Relaxed structures from a DFT study of these cases:
- bis(ethylcyclopentadienyl)ruthenium adsorbed on a full inhibitor layer of pyrrole (bound by pyrrole → C4H4N* + ½ H2; 4.0 per nm²) on bare Cu(111)
- the reaction Ru(EtCp)2 → C14H17Ru* + H* (by C-H scission; Ru(EtCp)2 = bis(ethylcyclopentadienyl)ruthenium) at a full inhibitor layer of pyrrole (bound by pyrrole → C4H4N* + ½ H2; 4.0 per nm²) on bare Cu(111)
- the reaction Ru(EtCp)2 → Ru(EtCp)* + EtCp* (Ru(EtCp)2 = bis(ethylcyclopentadienyl)ruthenium) at a full inhibitor layer of pyrrole (bound by pyrrole → C4H4N* + ½ H2; 4.0 per nm²) on bare Cu(111)
- bis(ethylcyclopentadienyl)ruthenium adsorbed on a full inhibitor layer of pyrrole (bound by pyrrole → C4H4N* + ½ H2; 4.0 per nm²), less one molecule per cell, on bare Cu(111)
- the reaction Ru(EtCp)2 → C14H17Ru* + H* (by C-H scission; Ru(EtCp)2 = bis(ethylcyclopentadienyl)ruthenium) at a full inhibitor layer of pyrrole (bound by pyrrole → C4H4N* + ½ H2; 4.0 per nm²), less one molecule per cell, on bare Cu(111)

They can include metastable forms and reference structures, such as a clean host or a free molecule. Learned potentials proposed many of the starting structures, and made any amorphous part.

A slab (C38Cu108H42N6Ru), relaxed in r2SCAN+rVV10 with the first 54 atoms held:
195
Lattice="13.0813 0 0 -6.5407 11.3288 0 0 0 30" pbc="T T F"
Cu 2.907 0 6
Cu 7.267 0 6
Cu 11.628 0 6
Cu 0.727 1.259 6
Cu 5.087 1.259 6
Cu 9.448 1.259 6
Cu -1.454 2.518 6
Cu 2.907 2.518 6
Cu 7.267 2.518 6
Cu 0.727 3.776 6
Cu 5.087 3.776 6
Cu 9.448 3.776 6
Cu -1.454 5.035 6
Cu 2.907 5.035 6
Cu 7.267 5.035 6
Cu -3.634 6.294 6
Cu 0.727 6.294 6
Cu 5.087 6.294 6
Cu -1.454 7.553 6
Cu 2.907 7.553 6
Cu 7.267 7.553 6
Cu -3.634 8.811 6
Cu 0.727 8.811 6
Cu 5.087 8.811 6
Cu -5.814 10.07 6
Cu -1.453 10.07 6
Cu 2.907 10.07 6
Cu 1.454 0 8.056
Cu 5.814 0 8.056
Cu 10.174 0 8.056
Cu -0.727 1.259 8.056
Cu 3.634 1.259 8.056
Cu 7.994 1.259 8.056
Cu 1.454 2.518 8.056
Cu 5.814 2.518 8.056
Cu 10.174 2.518 8.056
Cu -0.727 3.776 8.056
Cu 3.634 3.776 8.056
Cu 7.994 3.776 8.056
Cu -2.907 5.035 8.056
Cu 1.454 5.035 8.056
Cu 5.814 5.035 8.056
Cu -0.727 6.294 8.056
Cu 3.634 6.294 8.056
Cu 7.994 6.294 8.056
Cu -2.907 7.553 8.056
Cu 1.454 7.553 8.056
Cu 5.814 7.553 8.056
Cu -5.087 8.811 8.056
Cu -0.727 8.811 8.056
Cu 3.634 8.811 8.056
Cu -2.907 10.07 8.056
Cu 1.454 10.07 8.056
Cu 5.814 10.07 8.056
Cu 13.055 0.004 10.14
Cu 2.171 1.242 10.101
Cu 6.528 1.226 10.1
Cu 0.002 2.486 10.108
Cu 4.352 2.482 10.103
Cu 8.732 2.493 10.107
Cu 10.894 3.741 10.129
Cu 2.168 3.76 10.073
Cu 6.52 3.759 10.051
Cu -0.026 5.043 10.123
Cu 4.339 5.031 10.057
Cu 8.713 5.021 10.093
Cu -2.218 6.257 10.125
Cu 2.143 6.292 10.129
Cu 6.529 6.303 10.084
Cu -0.002 7.524 10.094
Cu 8.713 7.531 10.081
Cu 4.336 7.554 10.101
Cu -2.159 8.813 10.08
Cu 2.181 8.815 10.106
Cu 6.542 8.773 10.096
Cu -4.353 10.074 10.064
Cu -0.007 10.075 10.122
Cu 4.362 10.052 10.134
Cu 8.73 0.011 10.153
Cu 10.903 1.219 10.163
Cu -2.167 11.32 10.156
Cu 7.208 2.537 12.033
Cu 7.181 4.993 12.045
Cu -3.617 8.817 12.034
Cu -5.763 10.008 12.037
Cu -1.359 2.49 12.132
Cu 2.894 2.543 12.115
Cu 0.74 3.79 12.066
Cu 5.043 3.791 12.091
Cu 9.352 3.83 12.135
Cu 2.908 5.014 12.09
Cu 5.044 6.244 12.081
Cu -1.501 7.515 12.067
Cu 5.156 8.694 12.133
Cu 0.698 8.776 12.07
Cu 2.863 10.033 12.146
Cu -3.623 11.305 12.143
Cu 7.303 0.022 12.163
Cu 0.779 1.207 12.208
Cu 5.037 1.315 12.219
Cu 9.471 1.303 12.247
Cu -1.493 5.003 12.194
Cu 9.411 6.294 12.206
Cu 2.902 7.528 12.168
Cu 7.299 7.496 12.19
Cu -1.474 10.005 12.235
Cu 0.704 6.285 12.264
Cu 5.114 11.218 12.27
N 7.988 6.917 13.964
N 6.898 0.09 14.131
N 1.339 1.157 14.064
N 9.933 2.119 14.055
N 4.663 10.339 14.068
C 11.284 2.361 14.236
C 9.31 3.337 14.248
N 0.638 6.353 14.185
C 6.02 1.149 14.263
C 5.223 9.092 14.282
C 3.304 10.183 14.288
C -0.408 10.282 14.269
H 11.97 1.535 14.369
H 6.395 2.155 14.403
H 1.557 3.258 14.442
H 8.24 3.389 14.399
H 6.52 5.405 14.381
H -3.619 8.403 14.38
H 6.291 8.975 14.405
H 0.061 9.316 14.417
H 2.669 11.051 14.403
C 4.703 0.704 14.471
H -1.263 7.288 14.515
H -5.269 10.393 14.51
C -1.762 10.606 14.478
C -1.567 3.719 14.55
C 10.25 4.346 14.557
C 4.233 8.157 14.648
H 2.478 5.375 14.665
C 3.009 8.851 14.653
H 3.858 1.303 14.779
C 1.624 2.257 14.845
C 7.263 6.079 14.794
C -4.286 7.664 14.801
H -2.542 9.951 14.828
C 1.455 0.06 14.888
H -0.629 4.156 14.865
H -3.055 5.354 14.879
C 1.559 5.805 15.045
C -0.387 6.835 14.966
H 4.411 7.14 14.963
H 2.057 8.46 14.982
C 1.901 1.863 16.141
C 7.604 6.295 16.112
C 8.59 7.311 16.118
H 11.468 0.444 16.176
C 1.792 0.454 16.168
C -0.124 6.595 16.301
H 7.93 1.362 16.395
C 1.129 5.936 16.352
H 8.871 3.838 16.944
H -0.144 10.766 16.863
H 2.123 2.516 16.971
H 7.188 5.786 16.969
H -3.996 7.734 16.979
H 1.531 10.224 16.968
H -4.626 11.135 17.023
H -0.761 6.854 17.134
C 11.573 0.712 17.216
H -0.754 2.82 17.157
H 1.657 5.606 17.235
H 6.185 9.1 17.183
H 3.73 9.599 17.304
C 8.097 1.776 17.379
C 0.586 10.279 17.513
C -1.052 1.96 17.735
C 8.602 3.083 17.667
H 0.244 9.26 17.696
H 5.297 7.775 17.938
C 5.591 8.82 18.056
C 4.364 9.726 18.187
C 4.75 11.163 18.31
Ru 10 1.602 18.433
C 7.874 1.092 18.62
C 0.748 11.055 18.811
H 6.233 8.899 18.936
C 8.693 3.216 19.086
H 3.765 9.425 19.052
C -1.048 1.863 19.161
H -0.232 11.16 19.293
C 11.578 0.554 19.514
H 1.37 10.494 19.515
H 9.039 4.087 19.62
C 8.251 1.99 19.67
H -0.757 2.642 19.85
H 11.471 0.168 20.517
H 8.195 1.773 20.727

A slab (C38Cu108H42N6Ru), relaxed in r2SCAN+rVV10 with the first 54 atoms held:
195
Lattice="13.0813 0 0 -6.5407 11.3288 0 0 0 30" pbc="T T F"
Cu 2.907 0 6
Cu 7.267 0 6
Cu 11.628 0 6
Cu 0.727 1.259 6
Cu 5.087 1.259 6
Cu 9.448 1.259 6
Cu -1.454 2.518 6
Cu 2.907 2.518 6
Cu 7.267 2.518 6
Cu 0.727 3.776 6
Cu 5.087 3.776 6
Cu 9.448 3.776 6
Cu -1.454 5.035 6
Cu 2.907 5.035 6
Cu 7.267 5.035 6
Cu -3.634 6.294 6
Cu 0.727 6.294 6
Cu 5.087 6.294 6
Cu -1.454 7.553 6
Cu 2.907 7.553 6
Cu 7.267 7.553 6
Cu -3.634 8.811 6
Cu 0.727 8.811 6
Cu 5.087 8.811 6
Cu -5.814 10.07 6
Cu -1.453 10.07 6
Cu 2.907 10.07 6
Cu 1.454 0 8.056
Cu 5.814 0 8.056
Cu 10.174 0 8.056
Cu -0.727 1.259 8.056
Cu 3.634 1.259 8.056
Cu 7.994 1.259 8.056
Cu 1.454 2.518 8.056
Cu 5.814 2.518 8.056
Cu 10.174 2.518 8.056
Cu -0.727 3.776 8.056
Cu 3.634 3.776 8.056
Cu 7.994 3.776 8.056
Cu -2.907 5.035 8.056
Cu 1.454 5.035 8.056
Cu 5.814 5.035 8.056
Cu -0.727 6.294 8.056
Cu 3.634 6.294 8.056
Cu 7.994 6.294 8.056
Cu -2.907 7.553 8.056
Cu 1.454 7.553 8.056
Cu 5.814 7.553 8.056
Cu -5.087 8.811 8.056
Cu -0.727 8.811 8.056
Cu 3.634 8.811 8.056
Cu -2.907 10.07 8.056
Cu 1.454 10.07 8.056
Cu 5.814 10.07 8.056
Cu 6.52 3.757 10.047
Cu 13.057 0.007 10.138
Cu 2.17 1.245 10.099
Cu 6.527 1.224 10.1
Cu 0.001 2.487 10.109
Cu 4.351 2.483 10.1
Cu 8.732 2.494 10.104
Cu 10.896 3.743 10.129
Cu 2.166 3.763 10.072
Cu -0.026 5.046 10.123
Cu 4.339 5.033 10.056
Cu 8.715 5.024 10.094
Cu -2.222 6.259 10.133
Cu 2.144 6.296 10.129
Cu 6.53 6.304 10.081
Cu -0.001 7.524 10.095
Cu 8.716 7.531 10.081
Cu 4.336 7.555 10.101
Cu -2.156 8.815 10.079
Cu 2.181 8.816 10.106
Cu 6.543 8.774 10.094
Cu -4.353 10.076 10.062
Cu -0.005 10.076 10.124
Cu 4.363 10.053 10.134
Cu 8.732 0.014 10.155
Cu 10.904 1.221 10.164
Cu -2.166 11.321 10.15
Cu 7.206 2.534 12.032
Cu 7.179 4.987 12.034
Cu -3.614 8.823 12.026
Cu -5.762 10.012 12.035
Cu -1.358 2.493 12.138
Cu 2.892 2.546 12.109
Cu 0.737 3.793 12.066
Cu 5.042 3.792 12.087
Cu 9.356 3.829 12.13
Cu 2.91 5.016 12.086
Cu 5.05 6.245 12.081
Cu -1.496 7.519 12.068
Cu 5.163 8.693 12.132
Cu 0.697 8.777 12.071
Cu 2.866 10.035 12.145
Cu -3.624 11.308 12.134
Cu 7.308 0.021 12.166
Cu 0.778 1.211 12.21
Cu 5.035 1.316 12.21
Cu -1.492 5.011 12.193
Cu 9.407 6.294 12.238
Cu 2.903 7.532 12.171
Cu 7.302 7.499 12.185
Cu -1.473 10.011 12.236
Cu 9.474 1.308 12.251
Cu 0.705 6.283 12.267
Cu 5.117 11.222 12.263
N 8.109 6.905 13.935
N 9.956 2.161 14.038
N 6.9 0.11 14.142
N 1.352 1.166 14.064
N 4.689 10.357 14.074
C 6.029 1.177 14.243
C 9.353 3.388 14.246
N 0.699 6.333 14.19
C 11.306 2.368 14.259
H -3.531 8.426 14.341
C 5.249 9.107 14.274
C 3.33 10.195 14.278
C -0.417 10.311 14.284
C 4.703 0.746 14.424
H 11.972 1.524 14.382
H 6.411 2.18 14.389
H 1.539 3.269 14.449
H 8.282 3.454 14.385
H 6.655 5.381 14.368
H 6.317 8.992 14.409
H 0.041 9.341 14.445
H 2.692 11.06 14.4
H -5.22 10.4 14.502
C -1.773 10.646 14.452
C -1.528 3.712 14.619
C 10.306 4.363 14.613
H 2.549 5.349 14.615
H -1.17 7.306 14.577
C 4.257 8.163 14.609
C 3.03 8.857 14.613
H 3.861 1.353 14.728
C 1.617 2.268 14.849
C 7.365 6.093 14.777
C -4.212 7.706 14.77
H -2.563 10.007 14.81
C 1.483 0.069 14.885
H -0.585 4.126 14.947
H -2.985 5.371 14.944
H 4.432 7.143 14.915
H 2.077 8.461 14.935
C 1.666 5.825 15.023
C -0.269 6.879 15.001
H 8.225 1.396 15.924
C 1.899 1.874 16.145
C 7.65 6.373 16.094
C 8.62 7.407 16.091
H 11.587 0.296 16.227
C 1.815 0.463 16.167
C 1.324 6.045 16.344
C 0.079 6.722 16.33
H 1.123 10.271 16.843
C 8.166 1.637 16.974
H 2.115 2.529 16.975
H 7.212 5.895 16.957
H -4.005 7.876 16.951
H -4.588 11.143 17.019
H 8.839 3.778 17.068
H -1.205 11.295 17.064
H 1.898 5.756 17.211
H -0.5 7.038 17.185
H 6.124 8.949 17.172
H 3.649 9.424 17.24
C 11.567 0.538 17.279
H -0.825 2.669 17.337
C 8.5 2.89 17.581
H -1.151 9.598 17.558
H 5.214 7.591 17.837
C -0.791 10.601 17.798
C 0.739 10.652 17.794
C 11.925 1.79 17.869
C 7.785 0.714 18.003
C 5.5 8.631 18.01
C 4.267 9.527 18.138
Ru 9.843 1.35 18.318
C 4.638 10.962 18.321
H 1.132 9.993 18.574
H -1.186 10.882 18.777
H 6.111 8.673 18.915
C 8.322 2.749 18.994
H 3.65 9.199 18.98
C 7.883 1.412 19.252
C 11.763 1.669 19.285
C 11.306 0.341 19.563
H 8.5 3.514 19.735
H -1.137 2.444 20.013
H 7.667 0.992 20.224
H 4.542 11.265 20.539

A slab (C24Cu108H24N6), relaxed in r2SCAN+rVV10 with the first 54 atoms held:
162
Lattice="13.0813 0 0 -6.5407 11.3288 0 0 0 25" pbc="T T F"
Cu 2.907 0 6
Cu 7.267 0 6
Cu 11.628 0 6
Cu 0.727 1.259 6
Cu 5.087 1.259 6
Cu 9.448 1.259 6
Cu -1.454 2.518 6
Cu 2.907 2.518 6
Cu 7.267 2.518 6
Cu 0.727 3.776 6
Cu 5.087 3.776 6
Cu 9.448 3.776 6
Cu -1.454 5.035 6
Cu 2.907 5.035 6
Cu 7.267 5.035 6
Cu -3.634 6.294 6
Cu 0.727 6.294 6
Cu 5.087 6.294 6
Cu -1.454 7.553 6
Cu 2.907 7.553 6
Cu 7.267 7.553 6
Cu -3.634 8.811 6
Cu 0.727 8.811 6
Cu 5.087 8.811 6
Cu -5.814 10.07 6
Cu -1.453 10.07 6
Cu 2.907 10.07 6
Cu 1.454 0 8.056
Cu 5.814 0 8.056
Cu 10.174 0 8.056
Cu -0.727 1.259 8.056
Cu 3.634 1.259 8.056
Cu 7.994 1.259 8.056
Cu 1.454 2.518 8.056
Cu 5.814 2.518 8.056
Cu 10.174 2.518 8.056
Cu -0.727 3.776 8.056
Cu 3.634 3.776 8.056
Cu 7.994 3.776 8.056
Cu -2.907 5.035 8.056
Cu 1.454 5.035 8.056
Cu 5.814 5.035 8.056
Cu -0.727 6.294 8.056
Cu 3.634 6.294 8.056
Cu 7.994 6.294 8.056
Cu -2.907 7.553 8.056
Cu 1.454 7.553 8.056
Cu 5.814 7.553 8.056
Cu -5.087 8.811 8.056
Cu -0.727 8.811 8.056
Cu 3.634 8.811 8.056
Cu -2.907 10.07 8.056
Cu 1.454 10.07 8.056
Cu 5.814 10.07 8.056
Cu 6.52 3.755 10.047
Cu 13.054 0.005 10.135
Cu 2.17 1.244 10.097
Cu 6.527 1.223 10.103
Cu -0.003 2.487 10.111
Cu 4.351 2.481 10.102
Cu 8.731 2.494 10.106
Cu 10.895 3.741 10.133
Cu 2.165 3.761 10.073
Cu -0.025 5.043 10.12
Cu 4.34 5.031 10.056
Cu 8.716 5.023 10.095
Cu -2.223 6.258 10.134
Cu 2.145 6.295 10.129
Cu 6.53 6.304 10.08
Cu -0.003 7.522 10.092
Cu 8.718 7.532 10.081
Cu 4.335 7.555 10.101
Cu -2.157 8.814 10.081
Cu 2.181 8.814 10.105
Cu 6.543 8.776 10.092
Cu -4.353 10.076 10.062
Cu -0.005 10.073 10.124
Cu 4.361 10.054 10.133
Cu 8.727 0.014 10.158
Cu 10.901 1.221 10.168
Cu -2.166 11.321 10.158
Cu 7.206 2.533 12.033
Cu 7.179 4.987 12.03
Cu -3.612 8.828 12.029
Cu -5.761 10.015 12.034
Cu 2.895 2.543 12.111
Cu 0.735 3.789 12.066
Cu 5.043 3.791 12.088
Cu 9.357 3.827 12.137
Cu 2.911 5.014 12.085
Cu 5.051 6.245 12.081
Cu -1.497 7.519 12.069
Cu 5.163 8.695 12.127
Cu 0.698 8.769 12.069
Cu 2.861 10.034 12.143
Cu -3.62 11.312 12.14
Cu 7.295 0.012 12.176
Cu 0.778 1.209 12.197
Cu 5.038 1.319 12.224
Cu -1.363 2.489 12.153
Cu -1.493 5.007 12.186
Cu 9.405 6.293 12.238
Cu 2.904 7.53 12.175
Cu 7.303 7.505 12.178
Cu -1.469 10.011 12.242
Cu 9.464 1.305 12.251
Cu 0.706 6.276 12.257
Cu 5.115 11.222 12.267
N 8.144 6.906 13.919
N 1.349 1.192 14.047
N 6.87 0.084 14.142
N 9.921 2.132 14.054
N 4.681 10.342 14.063
N 0.675 6.317 14.175
C 6.039 1.18 14.264
C 11.274 2.335 14.274
C 9.323 3.361 14.259
H -3.494 8.428 14.325
C 5.235 9.09 14.267
C 3.322 10.189 14.27
C -0.481 10.312 14.313
H 11.93 1.486 14.415
H 6.461 2.17 14.384
H 1.522 3.303 14.39
H 8.252 3.435 14.388
H 6.669 5.403 14.353
H 6.302 8.971 14.408
H 2.69 11.058 14.393
C 4.706 0.794 14.492
H -1.211 7.269 14.539
H -0.051 9.328 14.461
H -5.257 10.437 14.531
C -1.817 10.697 14.527
C -1.556 3.681 14.624
C 10.279 4.336 14.617
H 2.531 5.356 14.625
C 4.236 8.153 14.608
C 3.014 8.854 14.612
H 3.884 1.43 14.795
C 1.572 2.312 14.819
C 7.365 6.127 14.761
C -4.201 7.731 14.753
C 1.423 0.115 14.899
H -3.008 5.345 14.946
H 4.404 7.133 14.918
H 2.059 8.468 14.938
H -2.631 10.082 14.872
H -0.614 4.093 14.956
C 1.636 5.819 15.021
C -0.31 6.851 14.974
C 1.768 1.951 16.139
C 7.605 6.453 16.077
C 8.582 7.48 16.073
C 1.674 0.54 16.189
C 1.271 6.033 16.337
C 0.019 6.695 16.307
H 7.136 6.007 16.94
H -4.065 7.971 16.931
H 1.936 2.627 16.963
H -4.775 11.239 17.061
H 1.837 5.751 17.212
H -0.574 7.008 17.153

A slab (C38Cu108H42N6Ru), relaxed in r2SCAN+rVV10 with the first 54 atoms held:
195
Lattice="13.0813 0 0 -6.5407 11.3288 0 0 0 30" pbc="T T F"
Cu 2.907 0 6
Cu 7.267 0 6
Cu 11.628 0 6
Cu 0.727 1.259 6
Cu 5.087 1.259 6
Cu 9.448 1.259 6
Cu -1.454 2.518 6
Cu 2.907 2.518 6
Cu 7.267 2.518 6
Cu 0.727 3.776 6
Cu 5.087 3.776 6
Cu 9.448 3.776 6
Cu -1.454 5.035 6
Cu 2.907 5.035 6
Cu 7.267 5.035 6
Cu -3.634 6.294 6
Cu 0.727 6.294 6
Cu 5.087 6.294 6
Cu -1.454 7.553 6
Cu 2.907 7.553 6
Cu 7.267 7.553 6
Cu -3.634 8.811 6
Cu 0.727 8.811 6
Cu 5.087 8.811 6
Cu -5.814 10.07 6
Cu -1.453 10.07 6
Cu 2.907 10.07 6
Cu 1.454 0 8.056
Cu 5.814 0 8.056
Cu 10.174 0 8.056
Cu -0.727 1.259 8.056
Cu 3.634 1.259 8.056
Cu 7.994 1.259 8.056
Cu 1.454 2.518 8.056
Cu 5.814 2.518 8.056
Cu 10.174 2.518 8.056
Cu -0.727 3.776 8.056
Cu 3.634 3.776 8.056
Cu 7.994 3.776 8.056
Cu -2.907 5.035 8.056
Cu 1.454 5.035 8.056
Cu 5.814 5.035 8.056
Cu -0.727 6.294 8.056
Cu 3.634 6.294 8.056
Cu 7.994 6.294 8.056
Cu -2.907 7.553 8.056
Cu 1.454 7.553 8.056
Cu 5.814 7.553 8.056
Cu -5.087 8.811 8.056
Cu -0.727 8.811 8.056
Cu 3.634 8.811 8.056
Cu -2.907 10.07 8.056
Cu 1.454 10.07 8.056
Cu 5.814 10.07 8.056
Cu 8.719 0.03 10.122
Cu 6.528 1.228 10.105
Cu 2.176 1.253 10.129
Cu -0.007 2.477 10.125
Cu 4.35 2.485 10.11
Cu 8.729 2.51 10.107
Cu 2.169 3.749 10.081
Cu 10.893 3.736 10.116
Cu 6.503 3.766 10.076
Cu -0.003 5.043 10.107
Cu 4.338 5.034 10.058
Cu 8.732 5.034 10.135
Cu -2.213 6.272 10.1
Cu 2.154 6.25 10.124
Cu 6.528 6.278 10.051
Cu 0.001 7.514 10.092
Cu 8.718 7.532 10.099
Cu 4.359 7.57 10.104
Cu -2.185 8.805 10.124
Cu 2.162 8.798 10.052
Cu 6.507 8.813 10.086
Cu -4.345 10.034 10.1
Cu -0.017 10.073 10.114
Cu 4.367 10.069 10.088
Cu -2.165 11.319 10.128
Cu -0.002 0.016 10.15
Cu 10.904 1.22 10.154
Cu 7.213 2.548 12.027
Cu 7.18 7.528 12.034
Cu 2.864 10.007 12.017
Cu 0.689 3.777 12.06
Cu -1.465 5.005 12.095
Cu 2.903 5.01 12.149
Cu 7.2 5.043 12.076
Cu 5.061 6.298 12.082
Cu -1.424 7.494 12.058
Cu 2.895 7.523 12.059
Cu 0.72 8.771 12.058
Cu -5.772 10.015 12.06
Cu -3.616 11.267 12.095
Cu 9.466 1.249 12.217
Cu 5.068 1.278 12.187
Cu -1.411 2.475 12.174
Cu 2.896 2.521 12.184
Cu 5.06 3.811 12.153
Cu 9.423 3.831 12.176
Cu -3.655 8.747 12.213
Cu -1.474 9.991 12.215
Cu 5.106 11.237 12.225
Cu 0.785 11.312 12.164
Cu 0.778 1.219 12.287
Cu 0.737 6.268 12.324
Cu 9.412 6.295 12.253
Cu 5.038 8.797 12.254
H 3.642 3.788 13.112
N 4.779 9.982 13.943
N 9.865 2.06 13.973
N -3.62 7.323 13.976
N 1.445 1.45 14.125
H 8.227 3.442 14.113
N 0.397 11.279 14.146
C 6.171 1.09 14.234
H 4.22 6.703 14.239
H 2.665 10.41 14.196
H 6.65 2.055 14.347
C 9.289 3.293 14.285
N 0.88 6.455 14.258
H 7.369 7.642 14.291
C -0.486 10.226 14.278
C 4.807 0.786 14.403
H 1.155 3.557 14.384
H 2.116 8.195 14.449
C -1.804 10.686 14.442
H -1.542 7.156 14.486
H -0.11 9.223 14.451
H 6.797 9.687 14.56
H 11.666 1.128 14.653
H 4.01 1.466 14.662
C 11.023 1.997 14.692
C 8.357 7.665 14.732
C 3.617 10.2 14.672
H -4.678 10.764 14.69
C -2.536 7.419 14.822
H -2.646 10.089 14.754
C 1.375 2.613 14.858
H -0.387 4.862 14.867
C 5.789 9.875 14.88
C 1.735 0.452 15.023
C 1.506 7.46 14.955
C 0.23 5.686 15.184
H 5.696 6.854 15.216
C 10.066 3.952 15.252
C 4.628 6.662 15.269
H 7.186 5.28 15.441
C 11.158 3.123 15.509
H 9.856 4.92 15.689
C 5.192 4.243 15.796
C 4.302 5.338 15.824
H 4.133 7.475 15.801
C 6.623 4.492 15.923
H 3.249 5.118 15.999
C -4.346 7.987 16.021
C 3.893 10.233 16.018
C -2.94 7.816 16.08
C 1.585 2.355 16.198
H -1.106 3.295 16.191
C 5.291 10.031 16.152
C 1.827 0.96 16.302
C 1.256 7.332 16.311
C 0.436 6.185 16.458
C 4.873 3.097 16.643
H 3.889 2.662 16.743
C 7.129 3.554 16.849
H 8.077 8.332 16.805
H 3.176 10.429 16.801
H -2.288 7.973 16.927
H 1.542 3.086 16.993
H 1.605 8.004 17.083
H 5.874 10.056 17.062
H 2.031 0.391 17.198
H 8.16 3.488 17.161
C 6.063 2.708 17.288
H 0.015 5.789 17.372
Ru 5.531 4.837 17.767
H 5.899 7.714 17.834
H 6.159 1.905 18.002
H 3.404 6.773 18.191
H 8.394 6.554 18.395
C 5.625 6.89 18.477
C 4.293 6.402 18.682
C 6.519 6.096 19.265
H 8.589 4.218 19.395
C 7.997 6.305 19.382
C 4.349 5.302 19.578
H 3.512 4.71 19.911
C 5.719 5.107 19.931
C 8.756 5.127 19.975
H 9.827 5.328 19.976
H 8.159 7.193 20.005
H 6.094 4.33 20.579
H 8.454 4.93 21.006
